Relaxed structures: P63/mmc InSe(0001) on Pnma SnSe(100)

4 cells of InSe(0001) on 3 of SnSe(100), with [11-20] along [010]; the film is strained by +2.1% and −0.9% in the plane and −0.3% along its normal. The learned potential PET-MAD placed the film on the substrate, for up to three pairs of terminations. DFT then relaxed up to 6 Å on each side of the interface, with the rest of the substrate held and the rest of the film rigid, and the same atoms of each slab alone.

The interface (24 In, 48 Se and 24 Sn atoms), relaxed in r2SCAN+rVV10:
96
Lattice="4.1122 0 0 0 13.8242 0 0 0 60.48" pbc="T T F"
Sn 3.068 4.126 7.37
Sn 3.068 8.734 7.37
Sn 3.068 13.342 7.37
Se 1.012 2.27 7.675
Se 1.012 6.878 7.675
Se 1.012 11.486 7.675
Se 3.067 4.575 10.072
Se 3.067 9.184 10.072
Se 3.067 13.792 10.072
Sn 1.01 1.81 10.374
Sn 1.01 6.418 10.374
Sn 1.01 11.026 10.374
Sn 3.084 2.869 13.134
Sn 3.084 7.477 13.134
Sn 3.084 12.085 13.134
Se 1.028 0.089 13.469
Se 1.028 4.697 13.469
Se 1.028 9.305 13.469
Se 3.084 2.393 15.859
Se 3.084 7.001 15.859
Se 3.084 11.609 15.859
Sn 1.028 0.565 16.194
Sn 1.028 5.173 16.194
Sn 1.028 9.781 16.194
Sn 3.084 4.043 18.877
Sn 3.084 8.651 18.877
Sn 3.084 13.259 18.877
Se 1.028 2.216 19.212
Se 1.028 6.824 19.212
Se 1.028 11.432 19.212
Se 3.084 4.519 21.602
Se 3.084 9.128 21.602
Se 3.084 13.736 21.602
Sn 1.028 1.739 21.937
Sn 1.028 6.347 21.937
Sn 1.028 10.955 21.937
Sn 3.094 7.427 24.604
Sn 3.095 2.794 24.746
Sn 3.095 12.044 24.735
Se 1.038 9.284 24.854
Se 1.039 4.651 25.02
Se 1.039 0.07 25.059
Se 3.097 7.019 27.325
Se 3.097 11.544 27.427
Se 3.098 2.382 27.47
Sn 1.041 9.658 27.556
Sn 1.043 0.521 27.747
Sn 1.041 5.171 27.676
Se 1.054 2.783 30.924
Se 3.11 6.238 30.95
Se 3.11 13.165 30.924
Se 1.055 9.716 30.983
In 3.111 1.666 32.188
In 1.054 5.102 32.201
In 3.111 8.564 32.214
In 1.054 12.069 32.203
In 3.109 1.662 34.983
In 1.053 5.114 34.99
In 3.109 8.572 34.997
In 1.053 12.035 34.991
Se 1.053 2.787 36.24
Se 3.109 6.243 36.24
Se 1.053 9.699 36.24
Se 3.109 13.155 36.24
Se 3.108 1.67 39.367
Se 1.052 5.126 39.367
Se 3.108 8.582 39.367
Se 1.052 12.038 39.367
In 1.052 2.797 40.622
In 3.108 6.253 40.622
In 1.052 9.709 40.622
In 3.108 13.165 40.622
In 1.054 2.791 43.416
In 3.11 6.247 43.416
In 1.054 9.703 43.416
In 3.11 13.159 43.416
Se 3.111 1.665 44.669
Se 1.055 5.121 44.669
Se 3.111 8.577 44.669
Se 1.055 12.033 44.669
Se 1.049 2.785 47.8
Se 3.105 6.241 47.8
Se 1.049 9.697 47.8
Se 3.105 13.153 47.8
In 3.105 1.658 49.051
In 1.049 5.114 49.051
In 3.105 8.57 49.051
In 1.049 12.026 49.051
In 3.116 1.66 51.849
In 1.06 5.116 51.849
In 3.116 8.572 51.849
In 1.06 12.028 51.849
Se 1.059 2.788 53.103
Se 3.115 6.244 53.103
Se 1.059 9.7 53.103
Se 3.115 13.156 53.103

The strained slab of P63/mmc InSe(0001) alone (24 In and 24 Se atoms), relaxed in r2SCAN+rVV10:
48
Lattice="4.1122 0 0 0 13.8242 0 0 0 35.84" pbc="T T F"
Se 1.058 2.787 6.836
Se 3.114 6.243 6.836
Se 1.058 9.699 6.836
Se 3.114 13.155 6.836
In 3.114 1.66 8.091
In 1.058 5.117 8.091
In 3.114 8.573 8.091
In 1.058 12.029 8.091
In 3.107 1.656 10.889
In 1.051 5.112 10.889
In 3.107 8.568 10.889
In 1.051 12.024 10.889
Se 1.051 2.782 12.141
Se 3.107 6.238 12.141
Se 1.051 9.694 12.141
Se 3.107 13.15 12.141
Se 3.106 1.665 15.269
Se 1.05 5.121 15.269
Se 3.106 8.578 15.269
Se 1.05 12.034 15.269
In 1.05 2.792 16.523
In 3.106 6.248 16.523
In 1.05 9.704 16.523
In 3.106 13.16 16.523
In 1.052 2.786 19.318
In 3.108 6.242 19.318
In 1.052 9.698 19.318
In 3.108 13.154 19.318
Se 3.109 1.66 20.571
Se 1.053 5.116 20.571
Se 3.109 8.572 20.571
Se 1.053 12.028 20.571
Se 1.047 2.78 23.701
Se 3.103 6.236 23.701
Se 1.047 9.692 23.701
Se 3.103 13.148 23.701
In 3.103 1.653 24.953
In 1.047 5.109 24.953
In 3.103 8.565 24.953
In 1.047 12.021 24.953
In 3.114 1.655 27.75
In 1.058 5.111 27.75
In 3.114 8.568 27.75
In 1.058 12.023 27.75
Se 1.057 2.783 29.004
Se 3.113 6.239 29.004
Se 1.057 9.695 29.004
Se 3.113 13.152 29.004
